Relaxed crystal structures

Mn2Zn (I4/mmm), relaxed in r2SCAN:
{"group": "I4/mmm", "cell": {"a": 3.108, "c": 8.862}, "sites": [["Zn", "2a", 0, 0, 0], ["Mn", "4e", 0, 0, 0.3323]]}

LiMn2 (I4/mmm), relaxed in r2SCAN:
{"group": "I4/mmm", "cell": {"a": 3.215, "c": 8.779}, "sites": [["Li", "2a", 0, 0, 0], ["Mn", "4e", 0, 0, 0.3271]]}

Mn2N (I41/amd), relaxed in r2SCAN:
{"group": "I4_1/amd", "origin": 2, "cell": {"a": 4.045, "c": 8.478}, "sites": [["N", "4a", 0, 0.75, 0.125], ["Mn", "8e", 0, 0.25, 0.1135]]}

Mn2Au (I4/mmm), relaxed in OFR2:
{"group": "I4/mmm", "cell": {"a": 3.25, "c": 8.334}, "sites": [["Au", "2a", 0, 0, 0], ["Mn", "4e", 0, 0, 0.3275]]}

Mn2Ir (P4/mmm), relaxed in r2SCAN:
{"group": "P4/mmm", "cell": {"a": 2.764, "c": 10.967}, "sites": [["Mn", "1a", 0, 0, 0], ["Mn", "1d", 0.5, 0.5, 0.5], ["Mn", "2g", 0, 0, 0.3235], ["Ir", "2h", 0.5, 0.5, 0.1668]]}
